Relaxed structures from a DFT study of gaseous GaF3(thf); name: trifluoro(tetrahydrofuran)gallium

They can include metastable forms and fragments. An ion may have rearranged or come apart. Learned potentials proposed many of the starting structures.

The neutral form of GaF3(thf) (4 C, 3 F, 1 Ga, 8 H and 1 O atoms, singlet), relaxed in ωB97X-D3(BJ):
17
pbc="F F F"
Ga 0.891 -1.852 -1.303
F 2.347 -0.866 -1.131
F 0.164 -1.854 -2.9
F 0.84 -3.298 -0.309
C 0.127 0.921 1.354
C -0.744 1.579 0.279
C -0.546 0.657 -0.914
O -0.351 -0.668 -0.32
C -0.136 -0.558 1.124
H -0.136 1.232 2.375
H 1.191 1.146 1.181
H -0.442 2.611 0.049
H -1.801 1.591 0.588
H 0.362 0.906 -1.485
H -1.403 0.583 -1.596
H -1.058 -0.91 1.613
H 0.695 -1.222 1.395

The cation of GaF3(thf) (4 C, 3 F, 1 Ga, 8 H and 1 O atoms, charge +1, doublet), relaxed in ωB97X-D3(BJ):
17
pbc="F F F"
Ga 1.88 -1.887 -1.965
F 1.463 -1.862 -0.271
F 0.934 -0.638 -2.729
F 2.996 -2.944 -2.707
C 0.198 0.806 1.349
C -0.578 1.626 0.307
C -1.116 0.545 -0.617
O -1.246 -0.631 0.155
C -0.61 -0.478 1.428
H 0.269 1.305 2.325
H 1.218 0.575 1.004
H 0.047 2.349 -0.232
H -1.417 2.175 0.765
H -0.395 0.231 -1.422
H -2.077 0.689 -1.144
H -1.478 -0.431 2.128
H -0.087 -1.429 1.627

The anion of GaF3(thf) (4 C, 3 F, 1 Ga, 8 H and 1 O atoms, charge -1, doublet), relaxed in ωB97X-D3(BJ):
17
pbc="F F F"
Ga 2.344 -1.024 -1.932
F 2.228 0.767 -2.273
F 0.615 -1.598 -1.783
F 3.047 -1.18 -0.253
C 0.262 0.276 1.135
C -0.31 1.191 0.026
C -1.617 0.489 -0.377
O -1.989 -0.316 0.743
C -0.756 -0.87 1.207
H 0.309 0.811 2.098
H 1.269 -0.095 0.895
H 0.379 1.283 -0.827
H -0.513 2.202 0.416
H -1.445 -0.156 -1.258
H -2.452 1.178 -0.584
H -0.926 -1.259 2.224
H -0.445 -1.697 0.543

The neutral form of GaF2(thf) (4 C, 2 F, 1 Ga, 8 H and 1 O atoms, doublet), relaxed in ωB97X-D3(BJ):
16
pbc="F F F"
Ga -1.291 -2.176 -0.232
F 0.255 -3.011 -0.573
F -1.396 -1.672 1.487
C 0.009 1.105 0.869
C 1.219 0.32 0.31
C 0.763 -0.124 -1.075
O -0.669 -0.309 -0.92
C -1.125 0.818 -0.125
H -0.258 0.745 1.871
H 0.206 2.185 0.928
H 2.137 0.924 0.26
H 1.423 -0.565 0.929
H 1.183 -1.078 -1.414
H 0.911 0.655 -1.841
H -1.299 1.654 -0.821
H -2.071 0.528 0.348

The cation of GaF2(thf) (4 C, 2 F, 1 Ga, 8 H and 1 O atoms, charge +1, singlet), relaxed in ωB97X-D3(BJ):
16
pbc="F F F"
Ga -2.513 0.348 -0.726
F -3.031 -0.966 -1.681
F -3.121 1.805 -0.083
C 1.477 -0.678 -0.181
C 1.266 0.292 0.989
C 0.058 1.102 0.563
O -0.744 0.109 -0.225
C 0.07 -1.11 -0.542
H 2.096 -1.543 0.094
H 1.957 -0.171 -1.032
H 1.057 -0.254 1.922
H 2.135 0.942 1.161
H -0.586 1.461 1.376
H 0.3 1.921 -0.128
H -0.32 -1.916 0.095
H -0.1 -1.341 -1.602

The anion of GaF2(thf) (4 C, 2 F, 1 Ga, 8 H and 1 O atoms, charge -1, singlet), relaxed in ωB97X-D3(BJ):
16
pbc="F F F"
Ga -0.143 -3.695 -0.568
F -1.088 -2.071 -0.701
F 1.402 -2.935 0.19
C 0.756 0.26 0.774
C -0.743 0.613 0.914
C -1.105 1.199 -0.461
O 0.125 1.64 -1.035
C 1.065 0.62 -0.683
H 0.96 -0.805 0.954
H 1.368 0.868 1.461
H -0.908 1.352 1.716
H -1.348 -0.281 1.121
H -1.552 0.411 -1.093
H -1.784 2.067 -0.418
H 0.919 -0.267 -1.325
H 2.076 1.025 -0.845
